Relaxed surfaces of Ni2PbSb3Nd4 (Amm2)

Miller indices refer to the conventional cell with roughly a = 4.5 Å, b = 9.2 Å, c = 13.1 Å. A slab's termination, or an adsorbate's site, needn't be the most stable one. Unless it was free, the lattice is the bulk crystal's, which may come from another functional.

A (001) slab (8 Nd, 4 Ni, 2 Pb and 6 Sb atoms), relaxed in RPBE with the first 12 atoms held:
20
Lattice="4.524 0 0 0 9.3512 0 0 0 25.8424" pbc="T T F"
Nd 2.262 2.436 6.621
Nd 2.262 6.915 6.621
Pb 0 0 6.733
Sb 0 4.676 6.85
Ni 0 2.329 8.358
Ni 0 7.022 8.358
Sb 2.262 2.337 9.832
Sb 2.262 7.014 9.832
Nd 0 0 10.186
Nd 0 4.676 10.177
Nd 2.262 2.254 13.157
Nd 2.262 7.097 13.157
Sb 0 0 13.513
Pb 0 4.676 13.487
Ni 0 2.318 15.023
Ni 0 7.034 15.023
Sb 2.262 2.33 16.536
Sb 2.262 7.021 16.536
Nd 0 0 16.724
Nd 0 4.676 16.702

A (001) slab with H added as an adsorbate (1 H, 16 Nd, 8 Ni, 4 Pb and 12 Sb atoms), relaxed in RPBE with the first 24 atoms held:
41
Lattice="9.0481 0 0 0 9.3512 0 0 0 25.8424" pbc="T T F"
Nd 0 0 6.6
Nd 4.524 0 6.6
Nd 0 4.676 6.617
Nd 4.524 4.676 6.617
Sb 2.262 2.331 6.797
Sb 6.786 2.331 6.797
Sb 2.262 7.021 6.797
Sb 6.786 7.021 6.797
Ni 0 2.316 8.307
Ni 4.524 2.316 8.307
Ni 0 7.035 8.307
Ni 4.524 7.035 8.307
Sb 0 0 9.808
Sb 4.524 0 9.808
Pb 0 4.676 9.824
Pb 4.524 4.676 9.824
Nd 2.262 2.254 10.186
Nd 6.786 2.254 10.186
Nd 2.262 7.097 10.186
Nd 6.786 7.097 10.186
Nd 0 0 13.157
Nd 4.524 0 13.157
Nd 0 4.676 13.166
Nd 4.524 4.676 13.166
Sb 2.262 2.33 13.483
Sb 6.786 2.336 13.492
Sb 2.262 7.021 13.482
Sb 6.786 7.015 13.492
Ni 4.525 2.33 14.973
Ni 9.047 2.33 14.973
Ni 4.525 7.022 14.972
Ni 9.047 7.022 14.972
Sb 0.058 4.676 16.491
Sb 4.466 4.676 16.491
Pb 4.712 0 16.58
Pb 8.86 0 16.58
Nd 2.262 2.336 16.709
Nd 6.786 2.52 16.714
Nd 6.786 6.832 16.713
Nd 2.262 7.016 16.709
H 2.262 0 17.091

A (001) slab with CH3 added as an adsorbate (1 C, 3 H, 16 Nd, 8 Ni, 4 Pb and 12 Sb atoms), relaxed in RPBE with the first 24 atoms held:
44
Lattice="9.0481 0 0 0 9.3512 0 0 0 25.8424" pbc="T T F"
Nd 0 0 6.6
Nd 4.524 0 6.6
Nd 0 4.676 6.617
Nd 4.524 4.676 6.617
Sb 2.262 2.331 6.797
Sb 6.786 2.331 6.797
Sb 2.262 7.021 6.797
Sb 6.786 7.021 6.797
Ni 0 2.316 8.307
Ni 4.524 2.316 8.307
Ni 0 7.035 8.307
Ni 4.524 7.035 8.307
Sb 0 0 9.808
Sb 4.524 0 9.808
Pb 0 4.676 9.824
Pb 4.524 4.676 9.824
Nd 2.262 2.254 10.186
Nd 6.786 2.254 10.186
Nd 2.262 7.097 10.186
Nd 6.786 7.097 10.186
Nd 0 0 13.157
Nd 4.524 0 13.157
Nd 0 4.676 13.166
Nd 4.524 4.676 13.166
Sb 2.259 2.326 13.515
Sb 6.786 2.347 13.506
Sb 2.26 7.028 13.505
Sb 6.785 7.005 13.504
Ni 0.007 2.317 15.006
Ni 4.511 2.32 14.999
Ni 0.011 7.029 14.991
Ni 4.507 7.027 14.987
Sb 0.13 4.686 16.503
Sb 4.381 4.686 16.5
Pb 4.908 9.344 16.503
Pb 8.643 9.344 16.489
Nd 6.775 2.608 16.727
Nd 6.776 6.746 16.731
Nd 2.256 2.24 16.78
Nd 2.256 7.168 16.762
C 2.213 0.198 18.6
H 1.328 0.723 19.007
H 3.118 0.654 19.039
H 2.155 8.556 19.09

A (001) slab with CH3 added as an adsorbate (1 C, 3 H, 16 Nd, 8 Ni, 4 Pb and 12 Sb atoms), relaxed in RPBE with the first 24 atoms held:
44
Lattice="9.0481 0 0 0 9.3512 0 0 0 25.8424" pbc="T T F"
Nd 2.262 2.436 6.621
Nd 6.786 2.436 6.621
Nd 2.262 6.915 6.621
Nd 6.786 6.915 6.621
Pb 0 0 6.733
Pb 4.524 0 6.733
Sb 0 4.676 6.85
Sb 4.524 4.676 6.85
Ni 0 2.329 8.358
Ni 4.524 2.329 8.358
Ni 0 7.022 8.358
Ni 4.524 7.022 8.358
Sb 2.262 2.337 9.832
Sb 6.786 2.337 9.832
Sb 2.262 7.014 9.832
Sb 6.786 7.014 9.832
Nd 0 0 10.186
Nd 4.524 0 10.186
Nd 0 4.676 10.177
Nd 4.524 4.676 10.177
Nd 2.262 2.254 13.157
Nd 6.786 2.254 13.157
Nd 2.262 7.097 13.157
Nd 6.786 7.097 13.157
Sb 4.524 0 13.512
Pb 0 4.676 13.529
Pb 4.524 4.675 13.493
Sb 0 -0.001 13.588
Ni 4.523 2.315 15.014
Ni 4.523 7.035 15.013
Ni 0 2.355 15.057
Ni 0 7 15.059
Sb 2.267 2.336 16.493
Sb 6.78 2.337 16.494
Sb 2.269 7.011 16.491
Sb 6.778 7.01 16.492
Nd 4.523 4.673 16.733
Nd 4.524 9.35 16.744
Nd 9.047 4.674 16.774
Nd 0 9.347 17.116
C 9.041 9.266 19.611
H 8.114 0.348 20.033
H 0.834 0.492 20.04
H 0.074 8.241 20.016

A (001) slab with CH3 added as an adsorbate (1 C, 3 H, 16 Nd, 8 Ni, 4 Pb and 12 Sb atoms), relaxed in RPBE with the first 24 atoms held:
44
Lattice="9.0481 0 0 0 9.3512 0 0 0 25.8424" pbc="T T F"
Nd 0 0 6.6
Nd 4.524 0 6.6
Nd 0 4.676 6.617
Nd 4.524 4.676 6.617
Sb 2.262 2.331 6.797
Sb 6.786 2.331 6.797
Sb 2.262 7.021 6.797
Sb 6.786 7.021 6.797
Ni 0 2.316 8.307
Ni 4.524 2.316 8.307
Ni 0 7.035 8.307
Ni 4.524 7.035 8.307
Sb 0 0 9.808
Sb 4.524 0 9.808
Pb 0 4.676 9.824
Pb 4.524 4.676 9.824
Nd 2.262 2.254 10.186
Nd 6.786 2.254 10.186
Nd 2.262 7.097 10.186
Nd 6.786 7.097 10.186
Nd 0 0 13.157
Nd 4.524 0 13.157
Nd 0 4.676 13.166
Nd 4.524 4.676 13.166
Sb 2.262 2.332 13.483
Sb 6.786 2.332 13.483
Sb 6.787 7.021 13.522
Sb 2.262 7.027 13.572
Ni 0.002 2.326 14.967
Ni 4.521 2.325 14.967
Ni 4.559 7.021 15.014
Ni 9.017 7.02 15.017
Sb 4.53 4.662 16.449
Sb 9.04 4.658 16.446
Pb 0.002 9.349 16.55
Pb 4.523 9.346 16.552
Nd 2.262 2.448 16.715
Nd 6.785 2.437 16.718
Nd 6.787 6.885 16.763
Nd 2.257 6.854 17.086
C 2.181 6.866 19.587
H 2.475 5.882 20
H 1.179 7.093 19.995
H 2.872 7.613 20.023

A (001) slab (16 Nd, 8 Ni, 4 Pb and 12 Sb atoms), relaxed in RPBE with the first 24 atoms held:
40
Lattice="9.0481 0 0 0 9.3512 0 0 0 25.8424" pbc="T T F"
Nd 2.262 2.436 6.621
Nd 6.786 2.436 6.621
Nd 2.262 6.915 6.621
Nd 6.786 6.915 6.621
Pb 0 0 6.733
Pb 4.524 0 6.733
Sb 0 4.676 6.85
Sb 4.524 4.676 6.85
Ni 0 2.329 8.358
Ni 4.524 2.329 8.358
Ni 0 7.022 8.358
Ni 4.524 7.022 8.358
Sb 2.262 2.337 9.832
Sb 6.786 2.337 9.832
Sb 2.262 7.014 9.832
Sb 6.786 7.014 9.832
Nd 0 0 10.186
Nd 4.524 0 10.186
Nd 0 4.676 10.177
Nd 4.524 4.676 10.177
Nd 2.262 2.254 13.157
Nd 6.786 2.254 13.157
Nd 2.262 7.097 13.157
Nd 6.786 7.097 13.157
Sb 0 0 13.517
Sb 4.524 0 13.513
Pb 0 4.676 13.482
Pb 4.524 4.676 13.477
Ni 0 2.313 15.034
Ni 4.524 2.313 15.031
Ni 0 7.038 15.034
Ni 4.524 7.037 15.031
Sb 2.262 2.331 16.536
Sb 6.786 2.331 16.536
Sb 2.262 7.02 16.536
Sb 6.786 7.02 16.536
Nd 0 0 16.734
Nd 4.524 0 16.727
Nd 0 4.675 16.704
Nd 4.524 4.675 16.702
